Relaxed surfaces of Hf2BiZnNbTi3O16 (P-1)

Miller indices refer to the conventional cell with roughly a = 9.5 Å, b = 11.0 Å, c = 5.0 Å, alpha = 90.0°, beta = 93.6°, gamma = 90.0°. A slab's termination, or an adsorbate's site, needn't be the most stable one. Unless it was free, the lattice is the bulk crystal's, which may come from another functional.

A (22-1) slab (8 Bi, 16 Hf, 8 Nb, 128 O, 24 Ti and 8 Zn atoms), relaxed in r2SCAN+rVV10:
192
Lattice="13.6426 0 0 -6.2929 13.299 0 0 0 26.364" pbc="T T F"
O 9.925 0.668 7.405
O -1.983 6.58 7.425
O 3.557 0.513 7.486
O 8.465 0.832 7.497
O 7.443 7.189 7.562
O 0.929 0.502 7.687
O 5.721 2.306 7.767
O 12.294 2.454 7.85
O 4.695 7.369 7.76
O 0.948 6.787 7.957
O -4.258 9.229 7.958
O 2.451 9.218 8.135
O 7.153 4.597 8.234
Bi 9.807 5.524 8.214
O 2.674 3.106 8.349
Bi 0.627 2.339 8.441
O 9.596 3.086 8.43
O 0.477 4.452 8.418
Nb 6.07 6.242 8.409
Hf 7.604 2.657 8.45
Ti -0.771 6.005 8.541
O 6.391 9.694 8.451
O 4.251 11.292 8.545
Nb 4.183 1.721 8.641
Zn -2.486 9.442 8.607
O -0.466 9.615 8.554
O -2.559 11.473 8.598
Ti 2.913 12.597 8.633
Ti 7.954 8.66 8.729
Hf 4.395 9.202 8.698
Ti -4.047 12.698 8.665
O 1.296 11.866 8.847
Ti 10.954 1.802 8.901
Hf 2.308 5.349 8.885
Ti 1.051 8.509 8.951
Zn 6.2 11.728 9.114
O 4.381 5.129 9.215
Hf -0.645 11.637 9.227
O -5.411 11.704 9.436
O -2.178 5.06 9.49
O 5.415 0.371 9.644
O 12.205 0.362 9.569
O 9.23 7.093 9.611
O 9.544 0.512 9.947
O 2.705 0.611 9.885
O 2.444 7.104 9.858
O 6.452 7.222 9.93
O -0.437 7.254 9.963
O 7.337 2.437 10.363
O 0.394 2.305 10.454
O 11.322 2.466 10.626
O 4.571 2.551 10.601
O -2.636 9.028 10.585
O 4.309 8.95 10.688
O 8.24 9.205 10.68
O 2.156 4.511 10.757
O 1.461 9.204 10.786
O 9.133 4.509 10.941
O -0.737 11.072 11.088
O 6.007 11.109 11.087
Ti 12.666 0.932 11.331
Bi 4.215 4.427 11.315
Nb 9.605 7.888 11.312
Ti 5.864 1.056 11.446
Hf 11.096 4.261 11.415
O 6.299 4.972 11.466
Ti 2.665 7.975 11.47
Hf 8.03 11.155 11.48
O -0.525 4.847 11.578
O -3.564 11.497 11.596
O 3.173 11.512 11.595
Zn 1.214 10.996 11.727
O -5.821 13.18 11.728
O 0.992 13.231 11.702
O -2.696 6.493 11.797
O 4.128 6.507 11.797
Zn 2.485 0.403 11.889
Nb 7.7 3.688 11.857
Hf 5.999 7.241 11.901
Hf 9.296 0.307 11.996
Ti 0.845 3.426 11.978
Bi -0.645 6.931 11.971
Ti -2.25 10.351 11.986
Ti 4.604 10.464 12.077
O 8.084 7 12.344
O 4.521 0.311 12.393
O 11.308 0.264 12.351
O 2.287 2.29 12.531
O 1.384 6.953 12.507
O 9.126 2.313 12.592
O 6.378 2.444 12.7
O -0.829 8.862 12.708
O -0.515 2.384 12.791
O 6.024 8.992 12.776
O -3.602 9.065 12.898
O 3.281 9.099 12.991
O 4.068 4.2 13.373
O 10.952 4.234 13.466
O 1.325 4.307 13.588
O 7.865 10.915 13.573
O 8.178 4.437 13.656
O 0.972 10.855 13.664
O -1.777 10.986 13.772
O 5.063 11.009 13.833
O 5.966 6.346 13.857
O -0.734 6.299 14.02
O -3.958 13.035 14.013
O 2.828 12.988 13.971
Ti 2.746 2.835 14.287
Ti 9.6 2.948 14.378
Bi 7.995 6.368 14.393
Ti 6.505 9.873 14.386
Hf -1.946 12.992 14.368
Hf 1.35 6.058 14.463
Nb -0.35 9.611 14.507
Zn 4.865 12.896 14.475
O 13.171 0.119 14.636
Zn 6.136 2.303 14.637
O 3.221 6.792 14.567
O 10.046 6.806 14.567
O 6.358 0.068 14.662
O 4.176 1.787 14.769
O 10.913 1.802 14.768
O 7.874 8.452 14.786
Hf -0.68 2.144 14.884
Ti 4.685 5.324 14.894
O 1.051 8.327 14.898
Hf -3.746 9.038 14.949
Ti 1.486 12.243 14.918
Bi 3.135 8.872 15.049
Ti -5.316 12.367 15.033
Nb -2.256 5.411 15.052
O 1.343 2.19 15.277
O 8.087 2.227 15.276
O -1.783 8.79 15.423
O 5.888 4.095 15.578
O 5.194 8.788 15.607
O -0.891 4.094 15.684
O 3.041 4.349 15.676
O -3.972 10.833 15.738
O 9.986 4.271 15.779
O 2.779 10.748 15.763
O 6.956 10.994 15.91
O 0.013 10.862 16.001
O 7.787 6.045 16.401
O 0.898 6.077 16.434
O -2.194 12.787 16.417
O 4.906 6.195 16.506
O 4.644 12.688 16.479
O 1.935 12.928 16.72
O -1.88 6.206 16.753
O -4.856 12.937 16.795
O 12.761 1.595 16.928
O 9.528 8.239 16.874
Hf 7.995 1.662 17.137
O 2.968 8.17 17.149
Zn 1.15 1.571 17.25
Ti 6.299 4.79 17.413
O 6.054 1.433 17.517
Hf 5.042 7.95 17.479
Ti -3.604 11.497 17.463
Ti -0.604 4.639 17.635
Ti 11.397 0.601 17.699
Ti 4.437 0.702 17.731
Hf 2.955 4.097 17.666
Nb 3.166 11.578 17.723
O 9.908 1.826 17.766
O 3.099 2.007 17.819
O 7.815 3.684 17.81
Zn 9.836 3.857 17.757
Ti 8.12 7.294 17.823
O 0.959 3.605 17.913
O 6.873 8.847 17.946
O -2.246 10.213 17.934
Hf -0.254 10.642 17.914
Bi 6.723 10.96 17.923
Nb 1.28 7.057 17.955
O 4.675 10.193 18.015
O 0.197 8.702 18.13
O 4.898 4.081 18.229
Bi -2.457 7.775 18.15
O 11.608 4.07 18.406
O 6.402 6.513 18.407
O -4.945 10.845 18.514
O 2.655 5.93 18.604
O 1.629 10.993 18.597
O 6.421 12.797 18.677
O -0.093 6.11 18.802
O 9.333 6.719 18.939
O -1.115 12.467 18.867
O 3.792 12.786 18.878
O -2.575 12.631 18.959

A (22-1) slab (8 Bi, 16 Hf, 8 Nb, 128 O, 24 Ti and 8 Zn atoms), relaxed in r2SCAN+rVV10:
192
Lattice="13.6426 0 0 -6.2929 13.299 0 0 0 27.9145" pbc="T T F"
O 1.957 7.996 7.66
O 7.257 2.377 8.245
O 0.164 2.211 8.317
O -2.492 9.025 8.386
O 8.361 9.203 8.44
O 4.637 2.337 8.463
O 9.412 4.162 8.521
O 2.317 4.261 8.576
O 1.41 8.991 8.606
O 4.631 8.645 8.741
O -0.574 11.139 8.784
O 6.171 11.098 8.938
O -0.486 4.763 9.051
O 6.334 4.96 9.11
Bi -0.276 7.393 9.139
Bi 4.267 4.179 9.19
O 4.141 6.311 9.217
O -2.797 6.51 9.165
Nb 9.706 8.155 9.187
O -3.56 11.53 9.232
O 7.48 0.044 9.35
O 11.232 0.724 9.257
Hf 11.193 4.621 9.321
Ti 2.923 7.85 9.252
O 3.294 11.517 9.332
Ti 13.014 1.052 9.429
Ti 5.946 1.244 9.437
Nb 7.845 3.587 9.407
Zn 1.25 11.282 9.364
Ti 0.912 3.484 9.502
O -5.661 13.005 9.504
Ti -1.983 10.541 9.552
Hf 8.105 10.971 9.551
Hf 5.984 7.205 9.67
Ti 4.764 10.382 9.74
Zn 2.576 0.237 9.905
Hf 9.394 0.251 9.924
O 8.061 6.991 9.975
O 4.602 0.254 10.226
O 1.517 6.909 10.225
O 2.256 2.161 10.34
O 9.085 2.264 10.433
O -0.838 8.972 10.475
O 6.405 2.476 10.643
O 6.204 8.998 10.605
O -0.472 2.363 10.714
O 3.311 9.096 10.736
O -3.666 9.189 10.689
O 4.068 4.158 11.205
O 10.994 4.301 11.203
O 1.322 4.27 11.331
O 8.249 4.439 11.362
O 1.055 10.9 11.361
O 5.839 6.392 11.527
O -1.723 11.094 11.498
O -0.833 6.333 11.607
O 8.008 10.807 11.554
O 5.161 11.079 11.56
O 2.992 12.959 11.808
O -3.929 12.968 11.907
Ti 2.667 2.793 12.054
Hf 1.147 6.039 12.124
Bi 7.904 6.305 12.092
Ti 9.542 2.934 12.224
O 9.992 6.881 12.232
Nb -0.345 9.801 12.163
O 3.137 6.687 12.323
Ti 6.347 9.836 12.261
Hf -1.912 13.056 12.295
O 6.442 0.085 12.365
O 13.137 0.094 12.357
O 4.153 1.768 12.494
O 10.957 1.81 12.488
Zn 4.904 12.867 12.524
O 0.962 8.353 12.551
O 7.801 8.372 12.598
Zn 6.169 2.282 12.657
Ti 4.51 5.28 12.728
Nb -2.258 5.599 12.671
Bi 3.017 8.769 12.714
Hf -3.982 9.146 12.699
Ti 1.479 12.251 12.716
Hf -0.666 2.207 12.754
Ti -5.359 12.359 12.872
O 1.335 2.127 13.123
O -1.897 8.893 13.148
O 8.201 2.204 13.183
O 5.965 4.163 13.284
O 5.053 8.822 13.264
O -0.856 4.205 13.388
O 3.133 4.27 13.539
O 10.047 4.367 13.472
O 2.833 10.717 13.48
O -3.953 10.874 13.607
O 0.086 10.966 13.707
O 6.936 10.995 13.776
O 7.762 6.069 14.139
O 0.969 6.098 14.207
O 5.008 6.19 14.308
O -1.779 6.347 14.434
O 4.651 12.697 14.442
O -2.078 12.794 14.375
O 1.911 12.859 14.526
O -4.91 12.901 14.63
O 12.789 1.561 14.732
O 9.644 8.242 14.65
O 6.013 1.638 14.791
O 2.951 8.171 14.766
Ti 6.414 4.705 15.042
Hf 8.013 1.558 15.161
Ti -0.424 4.813 15.199
Hf 5.037 7.917 15.215
Bi -1.962 8.295 15.2
Nb 3.313 11.465 15.243
Ti -3.455 11.784 15.186
Zn 1.179 1.483 15.258
O 6.896 8.692 15.316
O 3.195 1.997 15.421
O 10.033 1.955 15.427
Zn 9.793 4.197 15.39
O 0.092 8.711 15.364
O 0.905 3.68 15.55
O 7.853 3.671 15.557
Hf 2.966 4.008 15.619
O -2.082 10.377 15.591
Ti 11.448 0.831 15.69
Ti 8.35 7.228 15.653
O 4.705 10.183 15.683
Nb 1.4 7.263 15.752
Bi 6.793 10.759 15.822
Hf -0.092 11.025 15.791
Ti 4.68 0.972 15.861
O 4.984 4.096 16.008
O -1.937 4.105 16.107
O 1.888 10.73 16.308
O 2.778 5.97 16.416
O 9.536 5.985 16.355
O 6.689 6.257 16.36
O -4.784 10.672 16.388
O 0 6.164 16.554
O 6.448 12.625 16.553
O -0.268 12.794 16.583
O 3.703 12.763 16.711
O -3.013 12.906 16.71
O 7.82 1.402 17.2
O 4.721 7.875 17.225
O -2.256 7.968 17.179
O 0.943 1.289 17.271
O 8.493 8.066 17.309
O 1.893 8.092 17.439
O 11.905 1.501 17.481
O 5.092 1.604 17.575
O 2.746 3.511 17.688
O -0.462 10.155 17.69
O 6.636 10.073 17.94
Zn 4.772 3.528 18.009
Hf 11.596 3.514 17.991
Ti 9.933 6.682 18.175
Hf 8.713 9.859 18.244
Ti 6.436 0.281 18.412
O 6.716 4.059 18.411
Hf 6.592 6.093 18.364
Ti 3.037 6.523 18.362
Nb 13.146 0.178 18.507
Ti 1.402 2.521 18.477
Ti 7.976 2.713 18.486
O -0.132 3.72 18.565
O -2.239 5.547 18.582
Zn -0.196 5.782 18.551
Hf 3.505 12.443 18.594
O 9.758 3.041 18.658
O 4.615 5.534 18.682
Nb 4.991 8.909 18.728
Ti -1.868 9.214 18.662
O 3.852 10.554 18.749
O -3.087 10.753 18.697
Bi -3.212 12.885 18.724
Bi 1.33 9.671 18.776
O -5.28 12.104 18.804
O 1.54 12.301 18.864
O 8.526 5.966 18.977
O 1.628 5.925 19.131
O -3.576 8.419 19.174
O -0.355 8.073 19.309
O -1.262 12.803 19.339
O 5.285 12.902 19.394
O 2.711 1.428 19.451
O 6.336 7.861 19.474
O 3.546 8.039 19.528
O 7.184 1.554 19.598
O 0.09 1.388 19.669
O -0.902 9.068 20.254

A (110) slab (4 Bi, 8 Hf, 4 Nb, 64 O, 12 Ti and 4 Zn atoms), relaxed in r2SCAN+rVV10:
96
Lattice="5.094 0 0 -0.3762 14.7079 0 0 0 28.3527" pbc="T T F"
O 1.613 11.672 7.382
O 0.156 0.713 7.575
Bi 3.472 12.504 7.557
O 0.131 7.957 7.676
O 1.338 4.785 8.027
O 4.317 10.554 8.212
O 2.454 14.559 8.156
O 2.764 7.053 8.325
Ti 3.85 1.678 8.366
O 4.329 3.396 8.366
Ti 3.81 8.681 8.431
Zn 3.464 5.251 8.499
O 2.083 2.097 9.033
O 0.491 5.58 8.954
Nb 1.206 0.105 9.055
O 1.974 9.32 9.126
O 0.123 13.121 9.147
Ti 1.201 7.565 9.244
Hf 0.986 11.057 9.168
Hf 1.019 3.642 9.758
O 2.666 12.147 9.87
O 4.7 1.275 9.963
O 4.508 8.373 10.074
O 2.636 4.781 10.245
O 2.006 0.195 10.975
O 1.747 7.36 11.016
O -0.068 11.126 11.031
O 4.779 3.574 11.363
Nb 3.424 11.948 11.627
Hf 3.61 1.406 11.713
O 2.216 2.858 11.832
Hf 3.332 8.297 11.837
O 4.044 13.872 11.787
Ti 3.305 4.834 11.946
O 2.447 10.199 11.914
O 4.214 6.37 12.029
O 1.691 12.471 12.66
O 0.179 1.487 12.85
O -0.011 8.913 12.806
Bi 0.725 14.26 12.825
O 1.658 5.055 12.936
Ti 0.746 10.542 13.008
Ti 0.838 3.392 13.08
Zn 0.772 6.928 13.139
O 4.28 11.568 13.429
O 2.83 0.571 13.545
O 4.173 4.066 13.645
O 2.529 7.809 13.69
O 1.518 10.458 14.663
O -0.126 14.201 14.707
O 1.593 2.987 14.808
O 4.861 6.698 14.924
Zn 3.275 11.339 15.214
Ti 3.585 0.167 15.272
Ti 3.301 7.724 15.344
O 2.389 13.211 15.417
O 4.245 2.072 15.503
Bi 3.322 4.006 15.528
O 4.058 9.353 15.547
O 2.356 5.795 15.693
O -0.167 11.896 16.324
O 1.6 8.067 16.439
Ti 0.742 13.433 16.407
O 2.208 0.701 16.52
Hf 0.715 9.97 16.516
Hf 0.814 2.152 16.64
O 0.003 4.394 16.566
Nb 0.623 6.318 16.726
O 4.362 14.692 16.989
O 4.115 7.14 17.321
O 2.3 10.906 17.337
O 2.417 3.363 17.378
O 1.411 13.485 18.108
O 4.633 9.894 18.279
O 4.817 2.283 18.39
O 1.381 6.119 18.483
Hf 3.028 14.624 18.594
Ti 2.846 10.702 19.108
O 3.924 5.146 19.206
Hf 3.061 7.209 19.185
O 2.073 8.946 19.227
O 2.34 1.462 19.32
Nb 3.217 3.453 19.298
O 3.556 12.687 19.398
Ti 0.237 9.586 19.921
Zn 0.583 13.015 19.853
O 0.095 0.163 19.987
Ti 0.573 1.881 19.987
O 1.283 11.213 20.027
O 4.824 7.712 20.141
O 1.593 3.707 20.196
O 2.709 13.482 20.326
O 3.916 10.31 20.676
O 4.267 2.845 20.777
Bi 0.575 5.762 20.795
O 2.434 6.594 20.971

A (001) slab (6 Bi, 12 Hf, 6 Nb, 96 O, 18 Ti and 6 Zn atoms), relaxed in r2SCAN+rVV10:
144
Lattice="9.4571 0 0 -0.0262 11.2486 0 0 0 31.1763" pbc="T T F"
O 1.545 8.156 7.441
O 0.837 9.209 7.642
O 3.254 8.07 8.246
O 4.344 2.326 8.356
O 7.908 2.549 8.37
O 2.996 10.781 8.374
O 3.359 5.119 8.494
O 8.113 10.794 8.481
O 0.495 5.204 8.833
Hf 2.012 6.608 9.026
Zn 2.716 1.258 9.093
Ti 9.301 3.455 9.115
Ti 4.054 9.686 9.156
Hf 6.952 0.997 9.298
O 1.239 2.444 9.314
Nb 4.485 3.873 9.285
Bi 7.108 7.024 9.351
Ti 9.217 9.718 9.374
O 5.527 10.791 9.45
O 6.085 5.031 9.713
O 0.581 7.815 9.994
O 5.314 7.907 9.97
O 0.879 10.77 10.169
O 5.914 2.559 10.546
O 7.923 8.964 10.644
O 2.982 6.54 10.807
O 3.301 9.266 10.834
O 8.572 3.425 10.908
O 3.587 3.568 10.882
O 7.912 0.705 11.001
O 3.283 0.838 11.006
O 7.94 6.233 11.076
Hf 6.862 4.37 11.568
Bi 1.715 4.587 11.68
Nb 4.367 7.631 11.665
Ti 9.184 7.688 11.729
Ti 4.524 1.889 11.839
Zn 6.82 10.232 11.842
Hf 2.033 10.556 11.827
Ti 8.967 1.803 12.096
O 5.567 6.243 12.346
O 5.601 0.696 12.629
O 0.889 0.781 12.64
O 0.791 6.417 12.62
O 5.367 9.06 12.593
O 0.608 9.154 12.585
O 5.424 3.566 12.839
O 0.626 3.292 12.962
O 3.268 7.85 13.296
O 7.962 7.94 13.292
O 3.323 2.261 13.402
O 7.786 4.897 13.414
O 7.863 2.249 13.456
O 2.95 4.998 13.477
O 3.121 10.611 13.542
O 7.807 10.71 13.533
Bi 6.724 6.552 14.163
Ti 4.333 9.477 14.22
Nb 4.177 3.716 14.289
Hf 1.923 6.751 14.301
Ti 8.981 9.542 14.29
Zn 1.897 1.135 14.374
Hf 6.571 0.925 14.451
Ti 9.081 3.672 14.502
O 5.503 5.032 15.133
O 5.336 7.778 15.13
O 5.501 10.548 15.116
O 0.757 10.619 15.08
O 0.753 5.051 15.171
O 0.589 7.894 15.182
O 0.544 2.261 15.35
O 5.26 2.294 15.347
O 3.231 9.014 15.83
O 7.947 9.047 15.827
O 7.902 3.414 15.994
O 3.155 3.53 16.047
O 2.988 6.276 16.044
O 7.738 6.257 16.006
O 7.734 0.689 16.096
O 2.99 0.76 16.061
Ti 8.867 7.636 16.675
Hf 1.92 10.383 16.725
Zn 6.594 10.173 16.803
Ti 8.967 1.766 16.886
Hf 6.568 4.557 16.875
Nb 4.314 7.592 16.887
Ti 4.158 1.831 16.957
Bi 1.767 4.756 17.014
O 0.684 0.598 17.643
O 5.369 0.697 17.635
O 5.541 6.31 17.699
O 0.628 9.059 17.721
O 0.705 6.411 17.763
O 5.168 9.047 17.774
O 0.529 3.368 17.884
O 5.223 3.458 17.881
O 7.865 8.016 18.214
O 3.067 7.742 18.338
O 7.602 10.528 18.536
O 2.89 10.613 18.548
O 3.124 2.248 18.583
O 7.883 2.154 18.592
O 7.699 4.891 18.556
O 2.924 5.065 18.83
Ti 8.981 9.505 19.081
Hf 6.458 0.752 19.349
Zn 1.671 1.076 19.334
Ti 3.967 9.419 19.337
Ti 8.764 3.62 19.448
Nb 4.124 3.677 19.512
Bi 6.776 6.722 19.497
Hf 1.629 6.938 19.608
O 0.551 5.075 20.1
O 5.208 10.47 20.171
O 0.579 10.603 20.175
O 5.19 2.042 20.343
O 4.904 7.74 20.294
O 9.376 7.883 20.268
O 5.509 4.768 20.37
O 0.568 2.345 20.532
O 2.576 8.749 20.63
O 7.612 0.539 21.008
O 3.177 3.401 21.206
O 7.91 3.493 21.183
O 2.406 6.277 21.463
O 2.964 0.517 21.727
Ti 8.731 1.59 21.802
Bi 1.383 4.284 21.826
Nb 4.006 7.435 21.892
O 7.252 8.864 21.863
Hf 1.539 10.311 21.878
Ti 4.437 1.622 22.021
Ti 8.647 7.853 22.061
Zn 5.775 10.05 22.084
Hf 6.479 4.7 22.151
O 7.996 6.104 22.344
O 0.378 0.515 22.696
O 5.132 6.189 22.683
O 5.495 0.527 22.803
O 0.583 8.759 22.806
O 4.147 8.982 22.821
O 5.237 3.238 22.931
O 7.654 2.099 23.535
O 6.946 3.152 23.735

A (1-10) slab (4 Bi, 8 Hf, 4 Nb, 64 O, 12 Ti and 4 Zn atoms), relaxed in r2SCAN+rVV10:
96
Lattice="5.094 0 0 0.3218 14.6755 0 0 0 28.3564" pbc="T T F"
O 4.832 5.958 7.487
O 3.007 9.599 7.472
O 5.157 13.275 7.451
O 2.829 2.317 7.611
O 0.38 3.127 8.148
Bi 1.296 5.001 8.249
O 2.299 6.946 8.207
O 0.554 10.508 8.205
Zn 1.503 12.314 8.211
O 2.439 14.386 8.18
Nb 1.615 8.872 8.315
Ti 1.425 1.323 8.358
O 4.838 8.298 9.035
O 3.204 11.835 9.024
Hf 4.198 13.692 8.995
O 4.76 0.963 9.138
Ti 3.833 2.662 9.068
O 3.088 4.534 9.11
Ti 4.084 10.235 9.257
Hf 3.959 6.591 9.447
O 2.214 1.835 9.96
O 2.364 9.198 9.985
O 0.486 5.513 10.081
O 0.62 12.865 10.133
O 4.787 10.279 10.923
O 4.583 2.946 11.013
O 2.879 6.599 11.142
O 3.024 13.928 11.196
Hf 1.149 1.935 11.677
Ti 1.412 12.906 11.726
O 1.966 3.967 11.887
Ti 1.335 5.837 11.936
O 0.329 7.543 11.909
Hf 1.279 9.402 11.874
O 2.186 11.286 11.939
O 0.185 0.219 11.986
O 2.871 1.551 12.78
O 4.702 5.323 12.779
O 3.037 8.827 12.779
O 4.857 12.604 12.818
Nb 3.96 14.291 12.842
Bi 3.731 3.537 12.903
Ti 3.791 7.197 13.02
Zn 3.846 10.82 13.03
O 2.178 6.224 13.538
O 0.373 2.564 13.608
O 2.257 13.565 13.605
O 0.471 9.893 13.667
O 4.569 7.318 14.69
O 4.666 14.647 14.748
O 2.783 3.647 14.752
O 2.861 10.988 14.819
Zn 1.194 6.391 15.326
Ti 1.248 10.015 15.337
Nb 1.08 2.92 15.514
O 0.183 4.607 15.539
Bi 1.309 13.674 15.453
O 1.847 0.985 15.576
O 2.002 8.385 15.577
O 0.337 11.889 15.577
O 4.533 2.317 16.37
O 2.853 5.926 16.417
O 4.711 9.669 16.447
Ti 3.704 11.375 16.421
Hf 3.761 7.809 16.482
O 3.074 13.244 16.469
Ti 3.628 4.306 16.63
Hf 3.569 0.601 16.68
O 2.015 3.283 17.161
O 2.16 10.613 17.215
O 0.456 14.265 17.343
O 0.253 6.933 17.434
O 4.42 4.346 18.223
O 4.554 11.699 18.276
O 2.504 0.701 18.397
O 2.675 8.014 18.372
Hf 1.08 10.62 18.91
Ti 0.955 6.977 19.1
O 5.052 1.573 19.219
O 1.951 12.677 19.246
O 1.835 5.376 19.332
O 0.202 8.913 19.322
Ti 1.207 14.549 19.288
Hf 0.842 3.519 19.361
Ti 3.292 1.213 19.998
Nb 3.424 8.339 20.041
Zn 3.536 4.897 20.146
O 2.741 10.266 20.149
Bi 3.744 12.21 20.107
O 2.601 2.825 20.177
O 4.486 6.704 20.152
O 4.659 14.084 20.209
O 1.889 0.219 20.745
O 4.976 3.936 20.906
O 2.032 7.612 20.884
O 5.301 11.254 20.87

A (010) slab (2 Bi, 4 Hf, 2 Nb, 32 O, 6 Ti and 2 Zn atoms), relaxed in r2SCAN+rVV10 with the first 24 atoms held:
48
Lattice="5.094 0 0 -0.349 9.4506 0 0 0 25.026" pbc="T T F"
O 4.667 1.043 10.28
O 2.826 3.664 10.325
O 4.614 5.768 10.306
O 2.474 8.415 10.259
Ti 1.3 0.081 10.426
Nb 1.079 4.634 10.502
Hf 3.588 7.178 11.313
Bi 3.72 2.276 11.596
O 1.921 5.993 11.827
O 0.161 8.216 11.836
O 1.947 1.224 11.901
O 0.389 3.45 11.909
O 4.383 5.976 13.117
O 2.825 8.201 13.125
O 4.611 1.209 13.19
O 2.851 3.433 13.199
Bi 1.052 7.149 13.43
Hf 1.184 2.247 13.713
Nb 3.693 4.791 14.524
Ti 3.473 9.345 14.6
O 0.158 3.657 14.72
O 1.946 5.762 14.701
O 0.105 8.383 14.746
O 2.298 1.01 14.767
O 2.705 3.58 7.548
O 4.706 5.868 7.511
O 2.408 8.326 7.49
O 4.765 1.136 7.553
Zn 1.192 2.335 7.927
Hf 1.015 7.118 8.189
Ti 3.758 0.107 8.517
Ti 3.695 4.633 8.488
O 2.15 1.072 9.109
O 0.236 3.668 9.088
O 2.142 5.788 9.148
O -0.142 8.363 9.199
O 4.914 1.062 15.827
O 2.63 3.637 15.878
O 4.536 5.757 15.938
O 2.622 8.353 15.917
Ti 1.077 4.792 16.538
Ti 1.014 9.319 16.509
Hf 3.757 2.308 16.837
Zn 3.58 7.09 17.099
O 2.364 1.099 17.536
O 0.066 3.557 17.515
O 2.067 5.845 17.478
O 0.008 8.289 17.473
